Relaxed structures: CoPdSi4

One point defect at a time was put into CoPdSi4: Co vacancy; Si-on-Co antisite; Pd vacancy. The perfect cell has 24 atoms. Its lattice was held, and the atoms relaxed.

A neutral Co vacancy in CoPdSi4 (R-3m), 24-atom cell, relaxed in r2SCAN (VASP):
{"group": "R-3m", "cell": {"a": 7.716, "c": 19.605}, "sites": [["Co", "9e", 0, 0.5, 0], ["Pd", "3b", 0, 0, 0.5], ["Pd", "9d", 0, 0.5, 0.5], ["Si", "6c", 0, 0, 0.0864], ["Si", "6c", 0, 0, 0.3732], ["Si", "18h", 0.0028, 0.5014, 0.8845], ["Si", "18h", 0.0078, 0.5039, 0.3733]]}

A neutral Co vacancy in CoPdSi4 (R-3m), 24-atom cell, relaxed in PBEsol (VASP):
{"group": "R-3m", "cell": {"a": 7.723, "c": 19.512}, "sites": [["Co", "9e", 0, 0.5, 0], ["Pd", "3b", 0, 0, 0.5], ["Pd", "9d", 0, 0.5, 0.5], ["Si", "6c", 0, 0, 0.0923], ["Si", "6c", 0, 0, 0.3724], ["Si", "18h", 0.0024, 0.5012, 0.8837], ["Si", "18h", 0.0046, 0.5023, 0.3719]]}

A neutral Si-on-Co antisite in CoPdSi4 (R-3m), 24-atom cell, relaxed in r2SCAN (VASP):
{"group": "R-3m", "cell": {"a": 7.716, "c": 19.605}, "sites": [["Co", "9e", 0, 0.5, 0], ["Pd", "3b", 0, 0, 0.5], ["Pd", "9d", 0, 0.5, 0.5], ["Si", "3a", 0, 0, 0], ["Si", "6c", 0, 0, 0.1213], ["Si", "6c", 0, 0, 0.3722], ["Si", "18h", 0.0025, 0.5012, 0.1159], ["Si", "18h", 0.0161, 0.5081, 0.3726]]}

A neutral Si-on-Co antisite in CoPdSi4 (R-3m), 24-atom cell, relaxed in PBEsol (VASP):
{"group": "R-3m", "cell": {"a": 7.723, "c": 19.512}, "sites": [["Co", "9e", 0, 0.5, 0], ["Pd", "3b", 0, 0, 0.5], ["Pd", "9d", 0, 0.5, 0.5], ["Si", "3a", 0, 0, 0], ["Si", "6c", 0, 0, 0.1222], ["Si", "6c", 0, 0, 0.372], ["Si", "18h", 0.0025, 0.5013, 0.1166], ["Si", "18h", 0.0166, 0.5083, 0.3723]]}

A neutral Pd vacancy in CoPdSi4 (R-3m), 24-atom cell, relaxed in r2SCAN (VASP):
{"group": "R-3m", "cell": {"a": 7.716, "c": 19.605}, "sites": [["Co", "3a", 0, 0, 0], ["Co", "9e", 0, 0.5, 0], ["Pd", "9d", 0, 0.5, 0.5], ["Si", "6c", 0, 0, 0.114], ["Si", "6c", 0, 0, 0.3686], ["Si", "18h", 0.0012, 0.5006, 0.6292], ["Si", "18h", 0.0306, 0.5153, 0.1203]]}

A neutral Pd vacancy in CoPdSi4 (R-3m), 24-atom cell, relaxed in PBEsol (VASP):
{"group": "R-3m", "cell": {"a": 7.723, "c": 19.512}, "sites": [["Co", "3b", 0, 0, 0.5], ["Co", "9d", 0, 0.5, 0.5], ["Pd", "9e", 0, 0.5, 0], ["Si", "6c", 0, 0, 0.1319], ["Si", "6c", 0, 0, 0.385], ["Si", "18h", 0.0014, 0.5007, 0.1293], ["Si", "18h", 0.0321, 0.516, 0.6208]]}
